Relaxed crystal structures

Ta3Ni3B2P (P-6), relaxed in PBE:
{"group": "P-6", "cell": {"a": 5.971, "c": 3.436}, "sites": [["Ta", "3k", 0.6046, 0.0191, 0.5], ["Ni", "3j", 0.2495, 0.0044, 0], ["B", "1e", "2/3", "1/3", 0], ["P", "1c", "1/3", "2/3", 0], ["B", "1b", 0, 0, 0.5]]}

Ta2Ni2BP (P21/m), relaxed in PBE:
{"group": "P2_1/m", "cell": {"a": 5.989, "b": 3.476, "c": 6.946, "beta": 90.89}, "sites": [["Ta", "2e", 0.0322, 0.25, 0.686], ["Ta", "2e", 0.5225, 0.25, 0.8363], ["Ni", "2e", 0.1415, 0.25, 0.0516], ["Ni", "2e", 0.6553, 0.25, 0.428], ["B", "2e", 0.7681, 0.25, 0.121], ["P", "2e", 0.274, 0.25, 0.3733]]}

Ta2Ni2BP (Pmc21), relaxed in PBE:
{"group": "Pmc2_1", "cell": {"a": 3.471, "b": 6.945, "c": 6.001}, "sites": [["Ta", "2a", 0, 0.4155, 0.03], ["Ta", "2b", 0.5, 0.0713, 0.9746], ["Ni", "2a", 0, 0.8233, 0.1382], ["Ni", "2b", 0.5, 0.7022, 0.8464], ["B", "2a", 0, 0.8772, 0.7593], ["P", "2b", 0.5, 0.6287, 0.2182]]}

Ta2Ni2BP (Pmn21), no spin, relaxed in PBE:
{"group": "Pmn2_1", "cell": {"a": 3.472, "b": 6.007, "c": 6.93}, "sites": [["Ta", "2a", 0, 0.7617, 0.675], ["Ta", "2a", 0, 0.2948, 0.8265], ["Ni", "2a", 0, 0.8889, 0.0678], ["Ni", "2a", 0, 0.4019, 0.4449], ["B", "2a", 0, 0.5199, 0.1284], ["P", "2a", 0, 0.022, 0.3784]]}
